Relaxed crystal structures

Pr2Tb3Si4 (P21/c), relaxed in r2SCAN:
{"group": "P2_1/c", "cell": {"a": 7.786, "b": 7.842, "c": 7.574, "beta": 106.5}, "sites": [["Pr", "4e", 0.3004, 0.1783, 0.4145], ["Tb", "2a", 0, 0, 0], ["Tb", "4e", 0.2554, 0.6812, 0.2457], ["Si", "4e", 0.0057, 0.118, 0.6226], ["Si", "4e", 0.421, 0.5304, 0.6179]]}

Pr2Tb3Si4 (Pnma), relaxed in r2SCAN:
{"group": "Pnma", "cell": {"a": 7.574, "b": 14.911, "c": 7.853}, "sites": [["Pr", "8d", 0.0273, 0.0985, 0.181], ["Tb", "4c", 0.3526, 0.25, 0.0116], ["Tb", "8d", 0.6841, 0.1229, 0.8211], ["Si", "4c", 0.2363, 0.25, 0.3805], ["Si", "4c", 0.9783, 0.25, 0.8877], ["Si", "8d", 0.8598, 0.04, 0.5299]]}

Ce3Co2Si4 (C2/m), relaxed in r2SCAN:
{"group": "C2/m", "cell": {"a": 11.147, "b": 4.029, "c": 7.925, "beta": 108.88}, "sites": [["Ce", "2a", 0, 0, 0], ["Ce", "4i", 0.3982, 0, 0.3257], ["Co", "4i", 0.2978, 0, 0.6383], ["Si", "4i", 0.1204, 0, 0.3926], ["Si", "4i", 0.2761, 0, 0.9211]]}

Zr2Ru3Si4 (C2/c), relaxed in r2SCAN:
{"group": "C2/c", "cell": {"a": 18.972, "b": 5.35, "c": 13.303, "beta": 127.75}, "sites": [["Zr", "8f", 0.0736, 0.127, 0.1485], ["Zr", "8f", 0.1666, 0.3732, 0.8627], ["Ru", "8f", 0.0213, 0.3905, 0.915], ["Ru", "8f", 0.1237, 0.1396, 0.4342], ["Ru", "8f", 0.2379, 0.0897, 0.7205], ["Si", "4e", 0, 0.3699, 0.25], ["Si", "4e", 0, 0.8795, 0.25], ["Si", "8f", 0.1132, 0.3598, 0.6051], ["Si", "8f", 0.1701, 0.2443, 0.065], ["Si", "8f", 0.2356, 0.1235, 0.3961]]}

Zr2Tc3Si4 (C2/c), relaxed in r2SCAN:
{"group": "C2/c", "cell": {"a": 19.16, "b": 5.325, "c": 13.398, "beta": 127.11}, "sites": [["Zr", "8f", 0.0732, 0.1317, 0.1449], ["Zr", "8f", 0.1636, 0.3736, 0.8592], ["Tc", "8f", 0.0206, 0.3736, 0.9154], ["Tc", "8f", 0.1223, 0.1313, 0.4371], ["Tc", "8f", 0.2408, 0.0931, 0.723], ["Si", "4e", 0, 0.3718, 0.25], ["Si", "4e", 0, 0.892, 0.25], ["Si", "8f", 0.1127, 0.3601, 0.6045], ["Si", "8f", 0.1718, 0.2514, 0.0653], ["Si", "8f", 0.2347, 0.1241, 0.3992]]}

Zr2Tc3Si4 (P21/c), relaxed in r2SCAN:
{"group": "P2_1/c", "cell": {"a": 6.607, "b": 6.584, "c": 6.651, "beta": 110.6}, "sites": [["Zr", "4e", 0.3063, 0.1675, 0.433], ["Tc", "2a", 0, 0, 0], ["Tc", "4e", 0.2619, 0.6482, 0.2448], ["Si", "4e", -0.0095, 0.1372, 0.6313], ["Si", "4e", 0.4046, 0.5516, 0.6297]]}

Ba2Mg3Si4 (C2/m), relaxed in r2SCAN:
{"group": "C2/m", "cell": {"a": 12.092, "b": 4.627, "c": 15.677, "beta": 94.86}, "sites": [["Ba", "4i", 0.0595, 0, 0.3654], ["Ba", "4i", 0.1585, 0, 0.0898], ["Mg", "4i", 0.1042, 0, 0.8448], ["Mg", "4i", 0.2192, 0, 0.5688], ["Mg", "4i", 0.3388, 0, 0.2948], ["Si", "4i", 0.2787, 0, 0.7455], ["Si", "4i", 0.401, 0, 0.4702], ["Si", "4i", 0.4407, 0, 0.0576], ["Si", "4i", 0.4754, 0, 0.7954]]}

Ba2Mg3Si4 (Cmcm), relaxed in r2SCAN:
{"group": "Cmcm", "cell": {"a": 4.768, "b": 11.907, "c": 15.345}, "sites": [["Ba", "4a", 0, 0, 0], ["Ba", "4c", 0, 0.1423, 0.25], ["Mg", "4c", 0, 0.8612, 0.25], ["Mg", "8f", 0, 0.2911, 0.0685], ["Si", "8f", 0, 0.3265, 0.6059], ["Si", "8f", 0, 0.4821, 0.1692]]}

Pr2Tb2ScSi4 (P21/c), relaxed in r2SCAN:
{"group": "P2_1/c", "cell": {"a": 7.728, "b": 7.776, "c": 7.417, "beta": 106.45}, "sites": [["Pr", "4e", 0.2999, 0.1772, 0.4176], ["Sc", "2a", 0, 0, 0], ["Tb", "4e", 0.2525, 0.6802, 0.2446], ["Si", "4e", 0.0059, 0.1191, 0.6294], ["Si", "4e", 0.4203, 0.531, 0.6197]]}
